Relaxed structures from a DFT study of P on In's site near the interface of Al2O3 on In-terminated InP(001)

They can include metastable forms and reference structures, such as a clean host or a free molecule. Learned potentials proposed many of the starting structures, and made any amorphous part.

A periodic cell (Al58H2In55O98P49, charge -2), relaxed in r2SCAN:
262
Lattice="11.8136 0 0 0 11.8136 0 0.3338 0.4991 31.6408" pbc="T T T"
In 6.45 5.703 0.007
In 0.492 0.142 0.073
In 8.974 3.034 0.121
O 7.845 10.848 0.107
In 2.751 3.281 0.205
In 11.502 6.276 0.159
In 6.027 0.055 0.41
In 8.889 9.223 0.869
In 2.919 9.089 1.005
P 4.498 4.748 1.523
P 7.391 1.781 1.68
P 10.264 4.634 1.676
P 7.292 7.482 1.748
P 1.524 1.715 1.815
P 1.34 7.404 1.83
P 10.615 10.772 1.827
P 4.532 10.644 2.034
In 5.872 3.275 3.124
In 8.94 0.3 3.174
In 11.795 3.193 3.171
In 3.047 6.061 3.198
In 8.825 6.087 3.229
In 5.954 8.981 3.349
In 11.828 9.107 3.288
In 2.945 0.324 3.377
P 7.483 10.56 4.647
P 4.517 1.774 4.713
P 10.342 1.766 4.719
P 1.527 4.61 4.656
P 7.357 4.639 4.712
P 10.334 7.577 4.681
P 4.399 7.574 4.756
P 1.519 10.551 4.768
In 5.969 0.205 6.133
In 11.863 6.115 6.127
In 11.811 0.242 6.179
In 2.979 3.173 6.198
In 8.859 3.198 6.203
In 5.919 6.117 6.217
In 2.975 9.087 6.248
In 8.897 9.08 6.179
P 7.407 1.675 7.635
P 10.379 4.67 7.626
P 1.478 7.59 7.644
P 7.403 7.623 7.649
P 4.486 10.574 7.647
P 10.351 10.563 7.648
P 1.5 1.694 7.654
P 4.446 4.637 7.671
In 2.978 0.21 9.138
In 8.872 0.22 9.141
In 5.938 3.143 9.126
In 11.835 3.184 9.134
In 2.955 6.115 9.123
In 8.912 6.153 9.115
In 11.811 9.068 9.124
In 5.927 9.086 9.158
P 7.458 4.624 10.533
P 4.457 1.688 10.595
P 10.344 1.712 10.583
P 1.476 4.679 10.605
P 4.449 7.557 10.575
P 10.369 7.6 10.622
P 1.464 10.548 10.573
P 7.407 10.561 10.614
In 5.965 6.055 12.021
In 2.895 8.993 12.016
In 5.947 0.241 12.111
In 11.786 0.208 12.075
In 2.977 3.19 12.05
In 8.934 3.23 12.106
In 8.878 9.078 12.104
In 11.824 6.124 12.158
P 4.389 10.481 13.381
P 1.398 1.797 13.453
P 7.421 1.793 13.536
P 4.505 4.608 13.513
P 7.464 7.476 13.48
P 1.461 7.616 13.629
P 10.318 10.57 13.573
P 10.388 4.654 13.666
In 2.853 12.006 14.729
In 5.884 8.962 14.786
In 8.92 0.369 15.041
In 2.988 6.044 14.986
In 5.973 3.224 15.136
In 11.884 3.198 15.209
In 8.937 6.167 15.18
In 11.687 9.038 15.151
P 7.184 10.646 16.12
P 4.684 1.195 16.161
P 1.38 10.735 16.348
P 4.501 7.552 16.404
P 2.018 4.263 16.49
P 10.399 1.7 16.639
P 7.468 4.62 16.667
P 10.39 7.561 16.755
P 5.593 11.446 17.405
In 3.173 9.39 17.524
In 8.665 9.187 17.588
In 6.273 6.484 17.904
In 3.35 1.961 18.071
In 0.243 0.387 18.176
In 9.034 3.164 18.295
O 1.609 7.856 18.314
In 1.556 5.82 18.367
O 7.068 8.237 18.587
O 1.403 2.019 18.796
H 9.883 4.462 19.06
O 8.241 1.591 19.212
O 4.463 3.263 19.193
O 2.415 10.175 19.338
O 8.467 10.254 19.427
O 3.329 5.945 19.696
Al 1.166 8.788 19.74
O 3.852 0.756 19.83
O 0.761 4.631 19.938
O 6.01 5.851 19.938
O 11.277 9.328 19.938
Al 4.604 4.77 19.993
Al 6.899 9.374 19.976
O 11.465 11.78 20.107
O 5.29 9.999 20.154
Al 1.102 2.929 20.27
Al 9.996 10.679 20.314
Al 3.767 10.85 20.333
Al 4.378 2.205 20.804
O 11.913 7.138 20.792
Al 7.992 1.434 20.91
O 11.379 2.495 21.028
O 6.252 2.144 21.121
O 2.321 8.373 21.102
Al 3.09 6.846 21.184
O 2.571 2.955 21.268
O 9.533 0.472 21.42
Al 0.448 5.584 21.376
O 7.163 8.227 21.391
Al 6.192 6.725 21.514
Al 10.926 8.422 21.538
O 4.751 4.015 21.601
O 8.51 3.114 21.746
O 9.543 9.653 21.701
Al 11.335 0.794 21.78
O 3.048 10.712 22.042
Al 10.235 3.302 22.146
Al 6.705 3.659 22.115
O 7.31 11.939 22.136
O 2.126 5.674 22.165
O 4.541 6.898 22.158
O 4.279 1.188 22.386
O 10.91 4.946 22.354
O 6.91 5.443 22.532
O 1.182 0.958 22.562
Al 3.041 4.089 22.605
O 9.818 7.434 22.642
Al 2.118 9.289 22.627
Al 8.416 8.61 22.692
O 0.307 9.164 22.686
Al 5.967 1.054 22.782
Al 2.812 0.395 22.983
Al 8.93 11.516 23.026
O 10.822 11.552 23.338
O 10.927 2.404 23.508
O 6.462 2.683 23.574
Al 10.224 6.046 23.613
O 1.57 3.757 23.782
O 2.839 8.114 23.798
O 4.109 4.753 23.889
O 8.485 10 23.916
Al 0.958 2.086 23.961
Al 3.77 6.567 23.962
O 7.557 7.712 24.043
Al 11.751 10.273 24.034
O 8.762 1.129 24.182
Al 7.235 6.006 24.214
O 1.734 10.339 24.334
O 8.925 5.2 24.44
O 2.738 1.273 24.546
O 6.106 0.438 24.587
O 11.673 6.383 24.603
Al 7.262 1.757 24.808
Al 1.132 5.12 24.878
O 5.24 6.827 24.899
Al 10.241 1.632 25.085
Al 2.354 8.967 25.275
Al 8.123 8.958 25.314
O 12.025 1.459 25.437
Al 5.008 4.613 25.393
O 6.757 4.788 25.414
O 2.567 5.96 25.413
O 10.947 9.564 25.441
O 6.31 9.569 25.615
O 9.391 7.6 25.785
Al 8.471 4.135 25.899
Al 11.316 7.773 25.886
Al 3.662 1.423 26.044
O 10.14 3.311 26.017
Al 6.043 11.256 26.045
O 4.58 2.998 26.134
Al 5.363 8.161 26.062
O 7.744 2.516 26.273
O 1.201 8.305 26.418
O 3.688 8.744 26.396
O 9.694 0.473 26.511
O 0.993 4.293 26.467
O 4.535 11.837 26.742
O 8.545 9.728 26.929
Al 10.222 10.524 26.891
Al 0.734 0.973 26.998
O 4.472 5.34 27.037
Al 2.588 5.091 27.143
Al 11.376 3.577 27.246
O 11.056 6.531 27.206
O 12.037 11.176 27.249
O 2.37 1.451 27.309
Al 9.293 6.644 27.252
O 6.522 7.468 27.275
O 8.606 5.052 27.448
O 6.902 12.083 27.414
Al 8.385 1.297 27.591
Al 2.564 8.078 27.766
Al 4.788 3.651 27.889
O 11.53 1.99 28.068
O 1.903 6.414 28.134
Al 5.52 6.332 28.286
Al 7.633 8.855 28.274
O 3.046 3.798 28.382
O 10.786 9.425 28.432
Al 5.354 12.174 28.516
O 4.864 2.081 28.625
Al 12.058 6.124 28.555
O 4.12 7.547 28.579
O 6.13 4.629 28.662
O 8.817 7.469 28.682
O 6.082 9.695 28.674
O 8.545 2.678 28.784
O 11.631 4.425 28.831
Al 0.389 10.36 28.773
Al 3.047 1.926 28.935
Al 7.859 4.258 28.907
O 1.978 9.522 28.874
O 9.183 12.123 29.048
O 3.662 11.949 29.336
Al 10.64 1.209 29.416
Al 5.151 8.558 29.592
Al 9.999 8.394 29.685
O 11.46 7.109 29.807
O 8.466 9.541 29.793
O 6.099 7.095 29.947
O 11.776 11.702 29.904
Al 3.002 10.51 29.978
Al 8.001 11.208 29.987
O 6.413 12.048 30.008
O 1.734 2.158 30.154
Al 0.549 3.486 30.168
O 8.112 4.842 30.612
O 10.903 2.466 30.732
O 4.152 9.385 30.731
H 4.299 2.941 30.902
O 1.267 4.731 31.193
O 10.362 8.423 31.441
O 2.098 10.848 31.441

A periodic cell (Al58H2In55O98P49, charge -2), relaxed in r2SCAN:
262
Lattice="11.8136 0 0 0 11.8136 0 0.3338 0.4991 31.6408" pbc="T T T"
In 6.467 5.734 0.015
In 0.516 0.149 0.09
In 8.991 3.062 0.134
O 7.881 10.865 0.127
In 2.774 3.324 0.224
In 11.514 6.312 0.167
In 6.06 0.07 0.44
In 8.93 9.25 0.91
In 2.947 9.104 1.025
P 4.524 4.785 1.529
P 7.414 1.81 1.689
P 10.287 4.663 1.677
P 1.553 1.742 1.818
P 1.36 7.424 1.836
P 7.317 7.512 1.753
P 10.649 10.807 1.845
P 4.553 10.668 2.045
In 5.901 3.315 3.129
In 8.974 0.342 3.186
In 11.828 3.227 3.173
In 3.074 6.095 3.208
In 8.854 6.119 3.235
In 0.054 9.14 3.299
In 2.977 0.363 3.388
In 5.988 9.016 3.361
P 7.52 10.599 4.645
P 4.552 1.817 4.712
P 10.377 1.807 4.721
P 1.556 4.644 4.655
P 7.388 4.676 4.712
P 10.366 7.613 4.676
P 4.429 7.61 4.756
P 1.555 10.587 4.769
In 6.019 0.26 6.131
In 0.085 6.158 6.125
In 11.852 0.285 6.179
In 3.019 3.222 6.199
In 8.898 3.244 6.204
In 5.955 6.161 6.216
In 8.94 9.121 6.177
In 3.014 9.129 6.252
P 1.542 1.741 7.641
P 7.449 1.731 7.636
P 10.414 4.72 7.619
P 1.518 7.626 7.638
P 7.443 7.668 7.636
P 4.533 10.627 7.621
P 10.396 10.603 7.639
P 4.481 4.689 7.667
In 3.043 0.272 9.118
In 8.925 0.27 9.131
In 5.979 3.208 9.128
In 11.88 3.238 9.117
In 3 6.168 9.133
In 8.945 6.199 9.112
In 5.974 9.147 9.134
In 11.862 9.112 9.118
P 7.474 4.704 10.543
P 1.547 10.59 10.53
P 4.509 1.744 10.585
P 10.404 1.762 10.559
P 1.528 4.711 10.597
P 4.492 7.642 10.555
P 10.406 7.649 10.604
P 7.442 10.625 10.586
In 11.896 0.266 12.016
In 5.99 6.169 12.035
In 2.982 9.091 12.027
In 6.003 0.305 12.111
In 3.036 3.236 12.061
In 8.949 3.255 12.065
In 11.871 6.169 12.125
In 8.912 9.142 12.067
P 4.462 10.572 13.422
P 1.547 1.742 13.457
P 7.482 1.823 13.532
P 4.545 4.689 13.5
P 7.448 7.637 13.493
P 10.382 10.661 13.461
P 10.419 4.674 13.587
P 1.528 7.674 13.569
In 3.079 0.3 14.915
In 6.017 9.225 14.928
In 8.947 0.321 15.032
In 11.93 3.146 15.049
In 3.047 6.126 14.969
In 8.916 6.194 15.031
In 11.744 9.154 14.988
In 5.945 3.193 15.101
P 7.257 10.862 16.349
P 4.716 1.436 16.424
P 4.562 7.621 16.399
P 1.436 10.715 16.354
P 1.648 4.633 16.456
P 10.442 7.599 16.527
P 10.452 1.755 16.591
P 7.524 4.679 16.56
In 8.7 9.165 17.383
In 2.7 8.861 17.494
In 3.07 2.853 17.586
In 6.266 6.406 17.898
In 0.292 0.44 18.108
In 9.538 3.766 18.074
In 11.82 5.749 18.129
O 1.264 7.569 18.379
O 7.21 8.1 18.533
O 1.528 1.985 18.807
P 5.706 11.706 18.94
O 4.372 3.187 19.217
H 8.689 2.776 19.294
O 2.543 9.86 19.342
O 8.62 10.092 19.341
O 7 0.535 19.46
O 3.495 5.963 19.677
O 4.37 0.437 19.892
O 0.744 4.586 19.949
Al 1.044 8.461 19.859
Al 7.15 9.198 19.902
Al 4.638 4.724 19.984
O 6.13 5.717 19.962
O 5.559 10.138 19.984
O 11.468 11.737 20.045
O 11.296 9.266 20.061
Al 1.118 2.901 20.249
Al 10.04 10.589 20.291
Al 3.765 10.569 20.378
Al 4.343 2.186 20.802
O 11.829 7.064 20.843
Al 7.822 1.304 20.941
O 11.385 2.432 21.026
O 6.204 2.171 21.178
Al 3.135 6.72 21.156
O 2.279 8.216 21.171
O 9.431 0.421 21.277
O 2.566 2.844 21.287
Al 0.463 5.504 21.391
O 7.144 8.16 21.383
Al 6.191 6.631 21.518
O 4.709 3.99 21.618
Al 10.862 8.372 21.618
Al 11.327 0.728 21.7
O 9.47 9.606 21.7
O 8.479 3.01 21.775
O 3.07 10.583 22.04
Al 10.216 3.23 22.14
Al 6.71 3.631 22.166
O 2.134 5.595 22.163
O 4.556 6.877 22.188
O 7.237 11.928 22.247
O 4.218 1.118 22.387
O 10.88 4.889 22.354
O 1.165 0.86 22.567
Al 3.046 4.025 22.612
O 6.904 5.401 22.589
O 9.763 7.386 22.682
Al 8.372 8.572 22.728
Al 2.082 9.175 22.651
O 0.275 9.071 22.752
Al 5.885 1.046 22.878
Al 8.899 11.481 23.003
Al 2.778 12.09 23.036
O 10.787 11.48 23.189
O 10.911 2.369 23.521
O 6.431 2.658 23.629
Al 10.203 5.984 23.625
O 1.564 3.697 23.789
O 2.837 8.076 23.84
Al 0.93 2.029 23.942
O 4.105 4.708 23.911
O 8.47 9.978 23.925
Al 3.772 6.527 23.981
Al 11.731 10.275 24.017
O 7.524 7.702 24.076
O 8.773 1.078 24.191
Al 7.18 6.001 24.271
O 1.742 10.334 24.292
O 8.892 5.191 24.479
O 2.734 1.199 24.571
O 11.659 6.339 24.6
O 6.067 0.431 24.652
Al 7.277 1.713 24.829
Al 1.124 5.075 24.881
O 5.245 6.81 24.91
Al 10.221 1.64 25.121
Al 2.35 8.968 25.287
Al 8.11 8.953 25.336
O 12.005 1.379 25.418
Al 4.995 4.54 25.415
O 2.555 5.923 25.415
O 10.942 9.582 25.435
O 6.735 4.758 25.457
O 6.297 9.56 25.629
O 9.39 7.606 25.796
Al 8.458 4.124 25.926
Al 11.306 7.761 25.877
O 10.144 3.308 26.03
Al 3.651 1.378 26.073
Al 5.354 8.147 26.074
Al 6.032 11.233 26.105
O 4.567 2.95 26.166
O 7.764 2.491 26.277
O 1.187 8.303 26.411
O 3.679 8.738 26.407
O 9.684 0.468 26.535
O 0.987 4.262 26.476
O 4.519 11.801 26.794
O 8.534 9.731 26.938
Al 10.218 10.521 26.906
Al 0.721 0.961 27.002
O 4.46 5.31 27.043
Al 2.576 5.071 27.152
O 11.052 6.522 27.206
O 2.355 1.431 27.326
Al 11.367 3.578 27.271
Al 9.289 6.643 27.262
O 6.519 7.452 27.276
O 12.036 11.162 27.261
O 6.896 12.081 27.449
O 8.603 5.05 27.466
Al 8.381 1.292 27.624
Al 2.555 8.067 27.775
Al 4.774 3.633 27.919
O 11.519 1.981 28.066
O 1.89 6.405 28.13
Al 5.515 6.317 28.29
Al 7.619 8.857 28.286
O 3.03 3.781 28.394
O 10.773 9.429 28.439
Al 12.047 6.124 28.566
O 4.112 7.527 28.579
Al 5.346 12.156 28.56
O 4.854 2.065 28.659
O 6.118 4.62 28.678
O 8.811 7.475 28.687
O 6.052 9.687 28.652
O 8.519 2.681 28.797
O 11.631 4.425 28.847
Al 0.382 10.354 28.789
Al 7.849 4.263 28.929
O 1.969 9.506 28.883
Al 3.033 1.91 28.955
O 9.192 12.133 29.074
Al 10.657 1.207 29.439
O 3.649 11.939 29.366
Al 5.139 8.55 29.589
Al 9.986 8.404 29.696
O 11.444 7.112 29.812
O 8.444 9.545 29.796
O 6.103 7.098 29.941
O 11.787 11.698 29.918
Al 2.991 10.494 29.995
Al 8.017 11.216 30.017
O 6.415 12.026 30.04
O 1.722 2.15 30.165
Al 0.56 3.496 30.191
O 8.119 4.861 30.62
O 10.908 2.478 30.739
O 4.147 9.37 30.735
H 4.292 2.992 30.885
O 1.284 4.75 31.195
O 10.382 8.466 31.44
O 2.096 10.835 31.459

A periodic cell (Al58H2In55O98P49, charge -2), relaxed in r2SCAN:
262
Lattice="11.8136 0 0 0 11.8136 0 0.3338 0.4991 31.6408" pbc="T T T"
In 6.474 5.684 0.017
In 0.484 0.14 0.073
O 7.879 10.86 0.079
In 9.002 3.043 0.152
In 2.761 3.286 0.202
In 11.514 6.291 0.166
In 6.06 0.062 0.395
In 8.913 9.237 0.87
In 2.934 9.116 1.027
P 4.519 4.74 1.526
P 7.415 1.78 1.69
P 10.296 4.646 1.689
P 7.323 7.486 1.745
P 1.544 1.715 1.81
P 1.364 7.412 1.831
P 10.637 10.775 1.84
P 4.57 10.661 2.034
In 5.901 3.28 3.138
In 8.973 0.31 3.191
In 11.835 3.201 3.182
In 3.079 6.072 3.2
In 8.856 6.103 3.244
In 0.046 9.114 3.304
In 2.982 0.343 3.382
In 5.992 8.994 3.353
P 4.552 1.786 4.73
P 10.383 1.774 4.726
P 1.563 4.623 4.661
P 7.391 4.648 4.72
P 10.371 7.584 4.699
P 7.525 10.567 4.656
P 4.436 7.585 4.753
P 1.561 10.561 4.77
In 6.026 0.224 6.146
In 0.093 6.124 6.148
In 11.859 0.254 6.192
In 3.019 3.2 6.214
In 8.902 3.208 6.212
In 5.956 6.134 6.225
In 8.941 9.093 6.199
In 3.023 9.102 6.256
P 10.426 4.668 7.639
P 4.551 10.584 7.644
P 1.548 1.712 7.662
P 7.457 1.696 7.657
P 4.483 4.665 7.687
P 1.536 7.596 7.655
P 7.446 7.631 7.659
P 10.404 10.574 7.663
In 3.068 0.249 9.127
In 5.981 3.175 9.142
In 8.949 6.147 9.121
In 11.875 9.077 9.137
In 8.933 0.236 9.163
In 11.885 3.19 9.161
In 3.01 6.144 9.169
In 5.984 9.102 9.177
P 1.58 10.56 10.533
P 4.514 1.725 10.618
P 10.406 1.717 10.622
P 1.535 4.68 10.632
P 7.473 4.663 10.564
P 4.514 7.591 10.62
P 10.424 7.587 10.603
P 7.455 10.587 10.629
In 0.129 0.216 12.042
In 6.018 0.293 12.14
In 3.052 3.23 12.108
In 8.926 3.226 12.11
In 6.01 6.099 12.108
In 2.999 9.076 12.056
In 8.922 9.054 12.071
In 11.865 6.121 12.165
P 10.517 10.462 13.441
P 1.513 1.773 13.499
P 7.504 7.557 13.548
P 4.482 10.558 13.46
P 7.514 1.757 13.601
P 4.588 4.604 13.612
P 10.373 4.669 13.644
P 1.543 7.634 13.586
In 6.055 9.158 14.926
In 2.962 12.031 14.879
In 9.156 12.016 14.9
In 3.118 6.178 14.98
In 11.773 3.088 15.127
In 11.802 9.008 15.138
In 8.88 6.103 15.219
In 6.112 3.183 15.284
P 7.427 10.796 16.214
P 4.49 1.484 16.443
P 1.575 4.696 16.382
P 4.554 7.704 16.449
P 1.391 10.736 16.382
P 10.367 1.639 16.655
P 7.538 4.654 16.826
P 10.44 7.509 16.766
In 7.703 1.746 17.629
In 2.947 3.003 17.593
In 8.724 9.224 17.607
In 2.972 9.252 17.599
In 6.314 6.557 17.895
In 0.277 0.458 18.161
In 0.498 6.112 18.167
P 4.882 11.851 18.325
O 1.486 7.883 18.411
O 7.136 8.285 18.627
O 6.296 0.375 18.759
O 1.433 2.108 18.758
O 4.38 3.3 19.111
H 8.473 1.66 19.425
O 2.336 10.135 19.439
O 8.496 10.31 19.48
O 3.997 0.573 19.657
O 3.368 5.981 19.673
O 0.612 4.712 19.845
Al 4.608 4.824 19.938
O 6.051 5.862 19.943
Al 1.099 8.783 19.858
Al 6.929 9.403 19.997
O 11.222 9.356 20.021
O 11.473 11.821 20.114
Al 1.053 3.015 20.196
O 5.263 9.902 20.239
Al 3.709 10.644 20.44
Al 10.011 10.713 20.357
Al 4.361 2.243 20.657
O 11.839 7.17 20.78
Al 8.003 1.449 20.999
O 6.275 2.168 20.997
O 11.375 2.539 21.014
Al 3.099 6.833 21.13
O 2.54 2.971 21.191
O 2.289 8.354 21.182
Al 0.436 5.611 21.347
O 9.537 0.502 21.438
O 7.163 8.241 21.417
O 4.748 3.99 21.532
Al 6.176 6.74 21.508
Al 10.865 8.451 21.595
O 8.505 3.121 21.74
Al 11.34 0.844 21.782
O 9.504 9.727 21.79
Al 10.231 3.325 22.141
Al 6.655 3.673 22.058
O 2.1 5.667 22.114
O 3.029 10.679 22.119
O 7.292 11.936 22.111
O 4.254 1.157 22.201
O 4.524 6.917 22.171
O 10.9 4.973 22.343
O 6.89 5.438 22.518
O 1.183 0.963 22.551
Al 3.023 4.092 22.551
Al 5.92 1.03 22.729
O 9.777 7.447 22.666
Al 8.367 8.616 22.736
O 0.269 9.15 22.731
Al 2.078 9.257 22.712
Al 2.815 0.426 22.949
Al 8.935 11.461 23.024
O 10.814 11.558 23.375
O 10.922 2.382 23.474
O 6.419 2.644 23.489
Al 10.218 6.051 23.622
O 1.555 3.755 23.75
O 4.097 4.748 23.836
Al 3.758 6.56 23.932
O 2.814 8.093 23.857
Al 0.954 2.089 23.95
O 8.429 9.991 23.966
O 8.734 1.111 24.142
O 7.517 7.684 24.067
Al 11.725 10.268 24.081
Al 7.256 5.964 24.194
O 8.926 5.168 24.421
O 1.699 10.303 24.388
O 6.054 0.421 24.531
O 2.778 1.294 24.497
O 11.668 6.376 24.608
Al 7.227 1.742 24.749
Al 1.122 5.099 24.877
O 5.187 6.777 24.939
Al 10.23 1.579 25.047
Al 2.33 8.943 25.335
O 12.027 1.43 25.412
Al 4.972 4.682 25.385
O 6.741 4.762 25.384
O 2.568 5.908 25.418
Al 8.085 8.924 25.35
O 10.916 9.534 25.465
O 6.266 9.538 25.621
O 9.366 7.563 25.792
Al 8.454 4.096 25.887
Al 11.296 7.749 25.912
Al 3.661 1.439 26.028
O 10.121 3.267 25.992
Al 6.01 11.238 26.005
O 4.555 3.028 26.107
Al 5.33 8.126 26.091
O 7.713 2.48 26.225
O 3.665 8.715 26.448
O 9.676 0.432 26.466
O 0.968 4.261 26.456
O 1.174 8.272 26.461
O 4.514 11.833 26.705
Al 10.194 10.497 26.911
Al 0.719 0.949 26.985
O 8.519 9.692 26.951
Al 2.57 5.061 27.148
O 4.458 5.341 27.067
Al 11.348 3.546 27.233
O 11.034 6.493 27.212
O 2.356 1.437 27.278
Al 9.271 6.609 27.262
O 6.501 7.443 27.292
O 12.021 11.153 27.253
O 8.589 5.013 27.436
O 6.883 12.05 27.372
Al 8.369 1.261 27.546
Al 2.545 8.044 27.816
Al 4.78 3.638 27.873
O 11.504 1.956 28.046
O 1.883 6.376 28.148
Al 5.506 6.309 28.32
Al 7.61 8.819 28.297
O 3.033 3.766 28.369
O 10.772 9.399 28.433
Al 5.349 12.149 28.496
O 4.855 2.055 28.585
Al 12.036 6.086 28.564
O 4.1 7.517 28.63
O 8.533 2.635 28.739
O 6.124 4.601 28.67
O 8.803 7.436 28.693
O 6.064 9.671 28.686
O 11.615 4.386 28.821
Al 0.37 10.342 28.784
Al 3.037 1.902 28.913
Al 7.852 4.215 28.906
O 1.957 9.499 28.902
O 9.181 12.078 28.996
O 3.656 11.925 29.308
Al 10.618 1.189 29.406
Al 5.141 8.541 29.62
Al 9.989 8.37 29.691
O 11.431 7.069 29.812
O 8.452 9.511 29.801
O 11.752 11.684 29.91
O 6.106 7.083 29.962
Al 2.996 10.5 29.986
Al 8.002 11.187 29.968
O 6.419 12.038 29.987
O 1.721 2.124 30.131
Al 0.547 3.461 30.162
O 8.124 4.806 30.604
O 10.892 2.448 30.722
O 4.148 9.384 30.747
H 4.285 2.954 30.864
O 1.271 4.712 31.174
O 10.393 8.447 31.434
O 2.109 10.862 31.45
